Relaxed structures from a DFT study of these cases:
- an O vacancy with added H near the interface of amorphous Al2O3 on bixbyite In2O3(001)
- an O vacancy near the interface of amorphous Al2O3 on bixbyite In2O3(001)

They can include metastable forms and reference structures, such as a clean host or a free molecule. Learned potentials proposed many of the starting structures, and made any amorphous part.

A periodic cell (Al44HIn48O137, charge +3), relaxed in r2SCAN:
230
Lattice="10.1571 0 0 0 10.1571 0 0 0 26.5713" pbc="T T T"
O 6.567 4.001 0.136
O 1.988 4.544 0.226
O 3.878 9.422 0.329
In 0.088 4.979 0.934
In 2.668 7.718 0.869
In 0.214 9.782 1.028
In 7.899 2.669 1.104
In 5.279 5.374 1.136
In 7.578 7.718 1.083
In 5.284 0.544 1.218
In 2.722 2.788 1.169
O 9.322 1.202 2.082
O 1.171 6.39 2.118
O 6.31 9.078 2.102
O 4.207 4.013 2.279
O 3.98 6.759 2.28
O 8.807 4.124 2.448
O 9.054 8.616 2.444
O 1.712 9.11 2.395
O 3.674 1.305 2.546
O 6.753 6.295 2.462
O 6.514 1.712 2.624
O 1.451 3.555 2.699
In 2.643 5.219 3.24
In 7.828 0.09 3.264
In 9.989 2.648 3.598
In 0.471 7.727 3.59
In 5.495 7.742 3.557
In 4.929 2.63 3.735
In 2.65 0.1 3.928
In 7.828 5.23 3.948
O 4.007 8.678 4.738
O 8.736 1.245 4.841
O 1.311 1.636 4.804
O 6.466 3.695 4.771
O 9.118 6.787 4.79
O 6.787 9.199 4.827
O 1.739 6.281 4.86
O 3.681 4.1 5.016
O 9.229 4.007 5.242
O 6.336 6.491 5.16
O 1.24 9.059 5.202
O 4.072 1.315 5.301
In 2.597 2.667 6.113
In 7.793 2.679 6.13
In 5.28 4.984 6.075
In 2.667 7.698 6.136
In 7.76 7.79 6.137
In 5.226 9.933 6.138
In 0.105 0.448 6.157
In 0.151 5.562 6.184
O 6.361 1.358 7.139
O 1.322 4.042 7.236
O 4.077 6.263 7.25
O 9.152 9.112 7.18
O 6.709 4.18 7.492
O 8.697 6.342 7.53
O 3.615 9.088 7.505
O 1.689 1.277 7.571
O 1.296 6.833 7.634
O 6.381 8.736 7.591
O 9.075 1.723 7.653
O 3.821 3.254 8.211
In 7.708 0.135 8.39
In 2.573 5.331 8.512
H 3.166 2.723 8.683
In 5.802 2.731 8.699
In 4.865 7.776 8.722
In 9.867 7.767 8.74
In 0.446 2.707 8.754
In 2.472 10.095 8.954
In 7.737 5.283 9.08
O 9.07 3.655 9.872
O 6.383 6.843 9.855
O 1.238 8.697 9.912
O 8.678 9.252 9.95
O 6.547 1.236 9.953
O 1.668 4.12 10.031
O 3.597 6.495 9.977
O 1.441 1.351 10.316
O 6.36 4.071 10.289
O 9.15 6.438 10.325
O 4.006 9.386 10.262
In 7.76 2.735 11.325
In 5.227 5.63 11.302
In 7.722 7.784 11.325
In 0.112 10.006 11.329
In 0.073 4.92 11.353
In 2.668 7.88 11.357
In 5.187 0.463 11.491
In 2.521 2.726 11.529
O 4.089 4.026 12.112
O 9.189 1.397 12.328
O 1.21 6.476 12.339
O 6.282 9.089 12.279
O 6.42 1.81 12.647
O 6.783 6.347 12.621
O 8.709 4.13 12.671
O 4.024 6.901 12.684
O 9.1 8.773 12.652
O 1.684 9.253 12.657
O 3.621 1.339 12.772
O 1.276 3.73 12.834
In 2.695 5.343 13.425
In 7.702 0.121 13.47
In 4.933 2.788 13.887
In 0.399 7.751 13.865
In 9.929 2.762 14.004
In 5.497 7.737 14.004
In 7.853 5.335 14.213
In 2.512 0.102 14.341
O 3.792 4.275 14.79
O 8.901 7.01 14.897
O 6.97 8.972 14.902
O 4.147 9.096 14.97
O 1.045 1.483 15.103
O 6.701 3.592 15.086
O 8.662 1.165 15.178
O 5.784 1.269 15.164
O 2.124 6.361 15.243
O 6.062 6.133 15.283
O 9.327 4.21 15.393
O 1.065 8.999 15.414
Al 7.227 2.02 15.799
Al 8.005 8.111 15.978
Al 4.76 0.187 16.078
Al 10.132 0.215 16.131
O 3.316 1.204 16.253
Al 6.042 4.737 16.317
Al 3.093 4.945 16.312
O 1.612 3.93 16.438
Al 1.728 7.292 16.741
Al 1.902 2.151 16.789
Al 0.051 4.79 16.802
O 9.123 9.102 16.939
O 4.621 4.075 17.132
O 0.16 6.525 17.247
O 7.494 4.871 17.401
O 7.053 7.609 17.351
O 7.307 2.097 17.543
O 5.634 9.96 17.517
O 0.608 1.129 17.559
O 3.01 6.206 17.61
O 1.448 8.57 17.979
O 9.792 3.967 18.404
Al 7.501 6.309 18.416
Al 9.846 8.152 18.367
O 2.42 2.836 18.517
Al 8.025 3.461 18.472
Al 5.874 8.397 18.501
Al 4.15 3.231 18.617
Al 6.51 0.86 18.71
O 4.175 8.191 18.928
Al 0.73 0.732 19.309
Al 3.751 6.406 19.332
O 5.985 6.522 19.254
Al 2.583 8.771 19.305
O 4.987 1.814 19.363
O 8.804 6.978 19.439
Al 1.105 3.6 19.508
O 6.829 9.429 19.568
O 9.739 9.534 19.629
O 6.891 3.937 19.707
O 4.21 4.595 19.708
O 2.429 0.296 19.77
O 7.701 1.482 19.991
O 2.168 7.263 20.108
O 0.281 2.193 20.234
O 1.836 4.736 20.65
Al 5.906 5.302 20.613
Al 8.217 9.883 20.661
Al 3.941 1.017 20.777
Al 6.512 2.582 20.922
O 4.37 6.356 21.194
Al 8.51 6.837 21.253
O 3.101 2.441 21.532
Al 3.638 4.231 21.517
Al 1.549 6.328 21.457
O 5.566 1.219 21.722
Al 9.345 2.303 21.684
O 7.262 5.73 21.699
O 5.45 3.939 21.786
O 7.859 8.42 21.79
O 3.736 9.489 21.76
O 9.149 0.56 22.036
O 10.003 6.174 21.964
O 7.807 3.002 22.078
Al 4.007 7.734 22.218
O 0.248 3.404 22.617
O 2.364 7.305 22.749
O 1.478 0.943 22.951
Al 1.932 2.808 22.951
Al 6.917 4.236 23.074
O 2.842 4.465 23.11
Al 2.928 10.143 23.184
Al 6.927 8.316 23.341
Al 10.154 0.046 23.394
Al 9.954 4.988 23.38
Al 5.717 1.183 23.472
O 5.212 7.761 23.523
O 0.117 8.535 23.919
O 6.886 10.027 23.987
O 4.093 0.914 24.115
O 8.42 4.692 24.127
O 6.171 2.724 24.154
O 6.094 5.383 24.154
O 7.945 7.378 24.406
O 0.885 5.839 24.518
Al 1.751 7.636 24.468
O 2.514 9.285 24.615
O 1.74 3 24.729
O 9.492 1.009 24.788
Al 4.862 6.396 24.89
Al 2.443 4.783 25.041
Al 7.488 5.795 25.224
Al 7.917 0.335 25.371
O 3.15 6.777 25.35
Al 9.449 7.763 25.36
Al 0.476 2.168 25.6
Al 5.345 3.228 25.617
O 4.233 4.614 25.615
Al 3.223 0.417 25.73
O 6.06 6.756 26.273
O 0.877 8.033 26.299
O 8.611 9.125 26.296
O 4.245 1.964 26.438
O 6.944 1.161 26.519
O 8.803 6.323 26.495
O 1.593 1.08 26.566
O 9.612 3.18 26.555

A periodic cell (Al44HIn48O137, charge +1), relaxed in r2SCAN:
230
Lattice="10.1571 0 0 0 10.1571 0 0 0 26.5713" pbc="T T T"
O 6.551 3.991 0.153
O 1.97 4.529 0.212
O 3.873 9.415 0.336
In 2.656 7.713 0.904
In 0.093 4.951 1
In 7.888 2.66 1.135
In 7.587 7.711 1.119
In 0.209 9.787 1.058
In 5.275 0.534 1.242
In 2.714 2.793 1.188
In 5.291 5.38 1.172
O 9.315 1.204 2.101
O 1.181 6.398 2.132
O 6.308 9.069 2.12
O 4.196 4.009 2.271
O 3.986 6.757 2.298
O 1.715 9.117 2.405
O 3.658 1.312 2.542
O 8.78 4.119 2.475
O 6.757 6.292 2.49
O 9.06 8.618 2.459
O 6.502 1.703 2.631
O 1.402 3.592 2.677
In 7.826 0.089 3.311
In 2.647 5.218 3.293
In 0.476 7.73 3.627
In 5.502 7.736 3.613
In 9.978 2.655 3.653
In 4.922 2.636 3.753
In 2.652 0.114 3.957
In 7.808 5.217 4.006
O 4 8.685 4.749
O 1.332 1.667 4.815
O 6.454 3.675 4.798
O 9.107 6.788 4.797
O 6.78 9.175 4.843
O 8.732 1.254 4.863
O 1.737 6.316 4.878
O 3.673 4.105 4.985
O 6.323 6.454 5.201
O 1.24 9.083 5.202
O 4.084 1.307 5.285
O 9.211 4.009 5.272
In 0.133 0.471 6.206
In 2.643 2.654 6.175
In 7.762 2.678 6.21
In 5.261 4.936 6.156
In 0.147 5.566 6.209
In 2.663 7.75 6.192
In 7.755 7.775 6.19
In 5.223 9.931 6.192
O 6.319 1.351 7.173
O 1.355 4.053 7.219
O 4.062 6.302 7.239
O 9.162 9.112 7.177
O 6.686 4.12 7.546
O 8.709 6.333 7.543
O 3.627 9.145 7.537
O 1.717 1.276 7.571
O 9.108 1.73 7.634
O 1.292 6.839 7.631
O 6.396 8.727 7.617
H 4.035 3.446 7.718
In 7.736 0.159 8.402
In 2.57 5.343 8.495
In 0.489 2.692 8.768
In 5.563 2.678 8.781
In 4.857 7.785 8.766
In 9.91 7.791 8.772
In 2.662 0.147 9.099
In 7.738 5.248 9.089
O 6.4 6.825 9.849
O 6.779 1.286 9.933
O 3.992 1.755 9.903
O 9.102 3.676 9.854
O 1.312 8.754 9.886
O 8.702 9.219 9.94
O 1.698 4.132 9.983
O 3.614 6.407 9.981
O 1.245 1.365 10.347
O 6.345 4.064 10.291
O 9.171 6.437 10.328
O 4.077 9.17 10.312
In 5.178 0.546 11.335
In 7.782 2.722 11.282
In 0.116 4.894 11.322
In 5.246 5.616 11.307
In 7.715 7.801 11.302
In 2.672 7.85 11.329
In 0.106 10.004 11.314
In 2.661 2.683 11.363
O 4.117 4.051 12.167
O 6.27 9.148 12.232
O 1.222 6.448 12.341
O 9.171 1.388 12.372
O 6.406 1.836 12.617
O 6.797 6.373 12.621
O 8.739 4.133 12.652
O 4.022 6.892 12.692
O 9.089 8.776 12.651
O 1.673 9.22 12.665
O 3.613 1.326 12.84
O 1.343 3.666 12.754
In 7.662 0.154 13.432
In 2.716 5.29 13.399
In 0.401 7.756 13.823
In 4.923 2.775 13.852
In 9.977 2.751 13.943
In 5.497 7.765 13.954
In 7.876 5.332 14.182
In 2.54 0.103 14.296
O 3.851 4.305 14.823
O 8.923 7.003 14.9
O 6.971 8.981 14.877
O 4.146 9.088 15.007
O 1.062 1.461 15.107
O 6.723 3.6 15.077
O 8.677 1.152 15.193
O 5.802 1.282 15.172
O 2.119 6.327 15.241
O 6.1 6.17 15.273
O 9.363 4.196 15.37
O 1.1 8.953 15.437
Al 7.253 2.03 15.787
Al 7.995 8.107 15.945
Al 4.766 0.205 16.072
Al 10.136 0.211 16.11
O 3.338 1.221 16.296
Al 6.018 4.747 16.261
Al 3.093 4.981 16.3
O 1.636 3.93 16.454
Al 1.721 7.355 16.675
Al 1.907 2.143 16.773
Al 0.078 4.807 16.769
O 9.124 9.091 16.922
O 4.634 4.101 17.154
O 0.177 6.538 17.247
O 7.045 7.638 17.345
O 7.474 4.89 17.378
O 7.326 2.107 17.548
O 5.641 9.988 17.52
O 0.607 1.124 17.554
O 3.031 6.252 17.595
O 1.442 8.582 17.989
Al 9.845 8.139 18.341
Al 8.021 3.505 18.431
O 9.791 3.986 18.385
Al 7.473 6.323 18.39
O 2.418 2.825 18.53
Al 5.87 8.43 18.478
Al 4.145 3.233 18.604
Al 6.526 0.874 18.707
O 4.184 8.221 18.943
O 5.955 6.51 19.235
Al 0.727 0.722 19.293
Al 3.785 6.42 19.305
Al 2.579 8.768 19.302
O 4.999 1.828 19.38
O 8.78 6.974 19.426
Al 1.094 3.598 19.487
O 6.829 9.431 19.567
O 9.732 9.524 19.626
O 6.903 3.933 19.705
O 4.202 4.591 19.713
O 2.425 0.29 19.783
O 7.7 1.466 20.021
O 2.186 7.26 20.113
O 0.27 2.188 20.218
O 1.82 4.727 20.644
Al 5.901 5.294 20.605
Al 8.217 9.874 20.659
Al 3.936 1.014 20.776
Al 6.5 2.576 20.916
O 4.379 6.357 21.196
Al 8.503 6.832 21.237
O 3.095 2.434 21.537
Al 3.627 4.225 21.505
Al 1.553 6.322 21.451
O 5.557 1.218 21.733
Al 9.322 2.295 21.657
O 7.257 5.726 21.692
O 5.443 3.936 21.784
O 7.854 8.412 21.792
O 3.736 9.489 21.771
O 9.149 0.553 22.039
O 9.999 6.176 21.953
O 7.791 2.994 22.084
Al 4.004 7.73 22.22
O 0.228 3.398 22.597
O 2.36 7.304 22.751
Al 1.911 2.806 22.938
O 1.475 0.939 22.954
Al 6.909 4.232 23.078
O 2.822 4.465 23.093
Al 2.927 10.144 23.192
Al 6.925 8.31 23.348
Al 10.149 0.049 23.402
Al 9.948 4.986 23.37
Al 5.715 1.182 23.48
O 5.209 7.758 23.528
O 0.111 8.538 23.93
O 6.885 10.024 23.993
O 4.092 0.91 24.125
O 8.418 4.693 24.126
O 6.162 2.726 24.164
O 6.1 5.388 24.156
O 7.945 7.379 24.417
O 0.88 5.84 24.505
Al 1.748 7.635 24.477
O 2.512 9.284 24.62
O 1.714 3.002 24.713
O 9.483 1.012 24.794
Al 4.854 6.376 24.904
Al 2.429 4.78 25.038
Al 7.49 5.797 25.234
Al 7.913 0.331 25.386
O 3.144 6.77 25.352
Al 9.448 7.761 25.379
Al 0.465 2.174 25.611
Al 5.333 3.219 25.633
O 4.222 4.602 25.589
Al 3.217 0.415 25.743
O 6.057 6.742 26.282
O 0.879 8.032 26.303
O 8.608 9.124 26.31
O 4.234 1.958 26.444
O 6.931 1.161 26.523
O 8.803 6.319 26.51
O 1.585 1.081 26.565
O 9.595 3.177 26.568

A periodic cell (Al44HIn48O137, charge +1), relaxed in r2SCAN:
230
Lattice="10.1571 0 0 0 10.1571 0 0 0 26.5713" pbc="T T T"
O 6.572 4.003 0.137
O 1.985 4.54 0.206
O 3.888 9.417 0.327
In 2.671 7.715 0.895
In 0.106 4.956 0.988
In 0.226 9.784 1.048
In 7.905 2.667 1.124
In 7.604 7.712 1.108
In 5.291 0.539 1.229
In 2.733 2.799 1.171
In 5.308 5.385 1.167
O 9.335 1.206 2.082
O 1.188 6.403 2.128
O 6.327 9.077 2.103
O 4.212 4.014 2.259
O 4 6.763 2.291
O 1.731 9.118 2.399
O 3.672 1.313 2.527
O 8.797 4.122 2.467
O 6.776 6.296 2.476
O 9.079 8.616 2.451
O 6.522 1.708 2.622
O 1.42 3.593 2.654
In 7.848 0.09 3.29
In 2.65 5.225 3.275
In 10.012 2.657 3.635
In 0.492 7.736 3.629
In 5.518 7.757 3.595
In 4.935 2.633 3.735
In 2.669 0.115 3.948
In 7.837 5.232 3.997
O 4.019 8.693 4.747
O 8.776 1.251 4.831
O 1.361 1.675 4.817
O 6.457 3.691 4.787
O 9.127 6.796 4.809
O 6.807 9.191 4.831
O 1.758 6.325 4.877
O 3.655 4.094 4.955
O 6.343 6.488 5.166
O 1.255 9.089 5.201
O 4.106 1.305 5.265
O 9.246 4.02 5.256
In 7.804 2.655 6.143
In 5.22 4.997 6.055
In 0.155 0.484 6.207
In 2.679 2.632 6.19
In 0.181 5.577 6.222
In 2.679 7.765 6.198
In 7.779 7.8 6.194
In 5.25 9.945 6.183
O 6.358 1.399 7.132
O 1.407 4.051 7.228
O 4.088 6.318 7.234
O 9.169 9.159 7.185
O 6.983 4.444 7.343
O 3.64 9.166 7.543
O 1.719 1.271 7.588
O 9.117 1.768 7.623
O 8.782 6.41 7.573
O 1.335 6.847 7.649
O 6.406 8.75 7.609
H 6.337 4 7.914
In 7.723 0.212 8.41
In 2.607 5.334 8.515
In 5.217 2.568 8.786
In 0.492 2.708 8.777
In 4.873 7.801 8.769
In 9.933 7.839 8.77
In 2.614 0.104 9.119
In 7.837 5.351 9.163
O 6.643 1.287 9.907
O 9.1 3.702 9.864
O 6.424 6.859 9.86
O 1.302 8.75 9.92
O 8.685 9.255 9.947
O 3.852 1.647 10.037
O 1.692 4.134 10.009
O 3.634 6.41 9.986
O 6.336 4.082 10.144
O 4.071 9.132 10.324
O 1.171 1.371 10.359
O 9.219 6.492 10.379
In 7.717 2.726 11.226
In 5.25 5.593 11.282
In 2.672 7.835 11.349
In 7.708 7.83 11.324
In 0.077 10.014 11.34
In 5.133 0.51 11.387
In 2.593 2.663 11.426
In 0.113 4.893 11.353
O 4.113 4.034 12.159
O 6.253 9.143 12.268
O 9.117 1.4 12.368
O 1.227 6.444 12.363
O 6.377 1.847 12.604
O 8.704 4.123 12.638
O 6.791 6.362 12.609
O 4.029 6.876 12.697
O 9.074 8.791 12.677
O 1.664 9.218 12.675
O 1.319 3.673 12.797
O 3.588 1.323 12.894
In 2.725 5.291 13.409
In 7.634 0.171 13.452
In 0.394 7.756 13.831
In 9.936 2.739 13.947
In 4.914 2.775 13.861
In 5.49 7.753 13.966
In 7.867 5.328 14.175
In 2.527 0.091 14.321
O 3.852 4.305 14.831
O 8.917 6.997 14.901
O 6.964 8.976 14.888
O 4.14 9.074 15.022
O 1.045 1.459 15.114
O 6.715 3.593 15.084
O 8.666 1.153 15.204
O 5.802 1.269 15.169
O 6.102 6.163 15.275
O 2.124 6.325 15.251
O 9.353 4.197 15.37
O 1.092 8.948 15.449
Al 7.242 2.028 15.798
Al 7.994 8.102 15.949
Al 4.763 0.197 16.075
Al 10.128 0.21 16.12
O 3.333 1.215 16.299
Al 6.017 4.743 16.267
Al 3.09 4.979 16.308
O 1.632 3.928 16.456
Al 1.721 7.351 16.682
Al 1.901 2.141 16.773
Al 0.073 4.805 16.767
O 9.119 9.088 16.928
O 4.634 4.097 17.158
O 0.175 6.536 17.248
O 7.043 7.633 17.348
O 7.475 4.887 17.382
O 5.641 9.986 17.524
O 0.605 1.121 17.561
O 7.321 2.105 17.555
O 3.029 6.247 17.605
O 1.443 8.578 17.995
Al 9.845 8.137 18.345
Al 8.022 3.502 18.434
O 9.791 3.983 18.385
Al 7.474 6.32 18.393
O 2.418 2.823 18.53
Al 5.871 8.427 18.48
Al 4.144 3.229 18.607
Al 6.526 0.87 18.712
O 4.186 8.218 18.945
O 5.957 6.508 19.239
Al 0.73 0.72 19.298
Al 3.787 6.417 19.309
Al 2.581 8.766 19.306
O 4.999 1.825 19.381
O 8.782 6.971 19.428
Al 1.095 3.598 19.486
O 6.83 9.427 19.57
O 9.734 9.522 19.63
O 6.906 3.932 19.708
O 4.205 4.587 19.715
O 2.427 0.288 19.786
O 7.702 1.463 20.021
O 2.19 7.258 20.117
O 0.274 2.188 20.221
O 1.822 4.724 20.644
Al 5.905 5.291 20.606
Al 8.219 9.873 20.66
Al 3.941 1.013 20.776
Al 6.506 2.574 20.918
O 4.382 6.352 21.199
Al 8.508 6.83 21.238
O 3.102 2.434 21.538
Al 3.633 4.225 21.504
Al 1.558 6.319 21.453
O 5.563 1.215 21.732
Al 9.33 2.294 21.66
O 7.262 5.724 21.692
O 5.449 3.934 21.786
O 7.86 8.411 21.793
O 3.743 9.486 21.769
O 9.153 0.552 22.039
O 10.005 6.173 21.954
O 7.799 2.995 22.082
Al 4.01 7.729 22.218
O 0.235 3.396 22.601
O 2.366 7.304 22.75
Al 1.919 2.806 22.936
O 1.482 0.938 22.951
Al 6.918 4.233 23.074
O 2.826 4.469 23.09
Al 2.934 10.143 23.188
Al 6.933 8.308 23.347
Al 0.001 0.047 23.398
Al 9.955 4.985 23.37
Al 5.724 1.18 23.479
O 5.216 7.757 23.525
O 0.12 8.537 23.924
O 6.893 10.022 23.992
O 4.1 0.909 24.12
O 8.425 4.69 24.124
O 6.173 2.724 24.158
O 6.107 5.386 24.152
O 7.953 7.374 24.413
O 0.886 5.841 24.503
Al 1.756 7.636 24.474
O 2.52 9.285 24.616
O 1.729 3.002 24.712
O 9.495 1.011 24.791
Al 4.864 6.379 24.899
Al 2.44 4.784 25.031
Al 7.497 5.79 25.234
O 3.154 6.772 25.347
Al 7.925 0.331 25.381
Al 9.458 7.757 25.371
Al 0.478 2.173 25.605
Al 5.348 3.227 25.624
O 4.232 4.605 25.584
Al 3.229 0.416 25.737
O 6.067 6.746 26.276
O 0.89 8.031 26.298
O 8.62 9.122 26.302
O 4.252 1.962 26.434
O 6.948 1.166 26.517
O 8.815 6.317 26.503
O 1.6 1.082 26.558
O 9.61 3.182 26.557

A periodic cell (Al44HIn48O137, charge +1), relaxed in r2SCAN:
230
Lattice="10.1571 0 0 0 10.1571 0 0 0 26.5713" pbc="T T T"
O 6.526 3.991 0.159
O 1.958 4.524 0.214
O 3.857 9.423 0.332
In 2.637 7.723 0.892
In 0.073 4.961 0.979
In 0.189 9.801 1.05
In 7.873 2.665 1.124
In 7.564 7.722 1.109
In 5.257 0.541 1.241
In 2.693 2.788 1.199
In 5.254 5.383 1.156
O 9.296 1.217 2.098
O 1.157 6.41 2.107
O 6.287 9.077 2.119
O 4.172 4.019 2.293
O 3.958 6.763 2.284
O 8.762 4.13 2.448
O 9.042 8.64 2.439
O 1.699 9.133 2.399
O 6.718 6.303 2.461
O 3.637 1.306 2.555
O 6.483 1.711 2.627
O 1.384 3.592 2.682
In 7.803 0.097 3.308
In 2.617 5.229 3.277
In 9.952 2.663 3.648
In 5.465 7.749 3.606
In 0.467 7.755 3.603
In 4.9 2.631 3.758
In 2.643 0.09 3.978
In 7.759 5.22 3.959
O 9.039 6.843 4.722
O 1.309 1.673 4.827
O 6.423 3.676 4.791
O 1.698 6.316 4.839
O 3.968 8.659 4.777
O 6.742 9.201 4.842
O 8.716 1.26 4.862
O 3.64 4.105 5.04
O 9.153 4.033 5.224
O 6.313 6.464 5.164
O 1.234 9.068 5.219
O 4.065 1.304 5.29
In 5.278 4.959 6.148
In 0.023 5.659 6.103
In 0.118 0.458 6.202
In 2.624 2.643 6.17
In 7.744 2.675 6.209
In 7.714 7.805 6.179
In 5.188 9.928 6.213
In 2.636 7.669 6.259
O 6.292 1.363 7.188
O 1.092 4.012 7.18
O 9.165 9.095 7.171
O 4.136 6.35 7.253
O 6.694 4.111 7.545
O 8.639 6.351 7.509
O 1.726 1.315 7.586
O 9.098 1.707 7.631
O 1.259 6.671 7.584
O 6.386 8.752 7.625
O 3.603 9.138 7.551
H 1.344 4.829 7.667
In 7.741 0.144 8.413
In 3.349 4.821 8.719
In 9.969 7.733 8.736
In 0.454 2.619 8.832
In 5.574 2.688 8.814
In 4.874 7.788 8.785
In 2.676 0.128 9.107
In 7.752 5.25 9.089
O 6.798 1.286 9.944
O 4.002 1.721 9.919
O 9.113 3.663 9.868
O 1.733 4.07 9.94
O 6.439 6.831 9.858
O 1.344 8.715 9.871
O 8.744 9.197 9.925
O 3.711 6.374 10.044
O 6.394 4.074 10.327
O 9.203 6.418 10.306
O 4.095 9.148 10.326
O 1.26 1.315 10.369
In 5.202 0.526 11.345
In 7.804 2.717 11.307
In 0.161 4.886 11.292
In 2.694 7.816 11.326
In 7.755 7.796 11.29
In 0.124 9.958 11.317
In 2.671 2.644 11.389
In 5.317 5.624 11.374
O 4.141 4.038 12.167
O 6.303 9.138 12.235
O 1.25 6.43 12.335
O 9.197 1.37 12.374
O 6.425 1.823 12.63
O 6.851 6.388 12.646
O 8.779 4.134 12.657
O 4.048 6.889 12.727
O 9.115 8.752 12.66
O 1.699 9.191 12.668
O 1.367 3.656 12.751
O 3.631 1.31 12.854
In 7.692 0.143 13.434
In 2.74 5.28 13.399
In 0.432 7.73 13.834
In 9.996 2.748 13.943
In 4.94 2.767 13.858
In 5.52 7.773 13.973
In 7.909 5.326 14.195
In 2.551 0.088 14.301
O 3.871 4.306 14.829
O 8.948 6.998 14.917
O 6.995 8.985 14.885
O 4.161 9.089 15.023
O 1.078 1.456 15.109
O 6.74 3.598 15.078
O 8.692 1.15 15.198
O 5.81 1.285 15.186
O 2.116 6.327 15.238
O 6.122 6.169 15.277
O 9.381 4.187 15.381
O 1.113 8.95 15.444
Al 7.268 2.027 15.791
Al 8.013 8.104 15.953
Al 4.772 0.212 16.083
Al 10.147 0.209 16.114
O 3.347 1.225 16.31
Al 6.028 4.745 16.26
Al 3.105 4.982 16.302
O 1.65 3.931 16.459
Al 1.731 7.358 16.678
Al 1.915 2.143 16.779
Al 0.092 4.807 16.777
O 9.138 9.09 16.93
O 4.645 4.104 17.158
O 0.192 6.537 17.259
O 7.053 7.642 17.349
O 7.483 4.891 17.381
O 5.649 9.991 17.526
O 0.613 1.127 17.557
O 7.338 2.107 17.552
O 3.044 6.26 17.59
O 1.451 8.585 17.992
Al 9.855 8.137 18.348
Al 8.028 3.507 18.434
O 9.799 3.988 18.39
Al 7.475 6.324 18.392
O 2.423 2.827 18.537
Al 5.877 8.434 18.48
Al 4.15 3.235 18.605
Al 6.534 0.877 18.71
O 4.191 8.226 18.948
O 5.956 6.511 19.234
Al 0.731 0.724 19.295
Al 3.795 6.424 19.303
Al 2.586 8.772 19.305
O 5.006 1.833 19.383
O 8.782 6.974 19.429
Al 1.098 3.597 19.493
O 6.835 9.434 19.569
O 9.739 9.524 19.631
O 6.907 3.936 19.706
O 4.203 4.595 19.713
O 2.429 0.295 19.783
O 7.705 1.47 20.027
O 2.19 7.262 20.112
O 0.272 2.188 20.221
O 1.821 4.729 20.649
Al 5.901 5.295 20.604
Al 8.221 9.875 20.66
Al 3.934 1.02 20.775
Al 6.497 2.578 20.916
O 4.38 6.36 21.197
Al 8.5 6.834 21.238
Al 1.549 6.325 21.448
O 3.092 2.438 21.536
Al 3.624 4.231 21.505
O 5.551 1.221 21.733
Al 9.315 2.296 21.654
O 7.254 5.728 21.693
O 5.441 3.938 21.783
O 7.851 8.415 21.791
O 3.732 9.492 21.771
O 9.145 0.555 22.04
O 9.997 6.178 21.953
O 7.785 2.995 22.089
Al 3.997 7.734 22.215
O 0.221 3.401 22.596
O 2.354 7.306 22.749
Al 1.906 2.811 22.935
O 1.469 0.944 22.952
Al 6.9 4.235 23.078
O 2.821 4.467 23.097
Al 2.921 10.149 23.189
Al 6.915 8.319 23.34
Al 10.145 0.052 23.4
Al 9.94 4.988 23.368
Al 5.705 1.189 23.479
O 5.2 7.765 23.525
O 0.102 8.539 23.922
O 6.875 10.031 23.986
O 4.083 0.916 24.126
O 8.407 4.702 24.124
O 6.15 2.731 24.166
O 6.086 5.391 24.151
O 7.934 7.388 24.408
O 0.873 5.839 24.505
Al 1.737 7.639 24.472
O 2.5 9.29 24.616
O 1.708 3.004 24.71
O 9.475 1.015 24.79
Al 4.843 6.388 24.896
Al 2.419 4.781 25.038
Al 7.476 5.81 25.225
O 3.133 6.776 25.35
Al 7.9 0.34 25.378
Al 9.434 7.772 25.373
Al 0.454 2.18 25.604
Al 5.317 3.222 25.634
O 4.211 4.61 25.596
Al 3.203 0.422 25.74
O 6.043 6.75 26.272
O 0.864 8.044 26.294
O 8.591 9.132 26.3
O 4.215 1.964 26.448
O 6.914 1.164 26.517
O 8.787 6.33 26.5
O 1.569 1.088 26.564
O 9.579 3.183 26.553
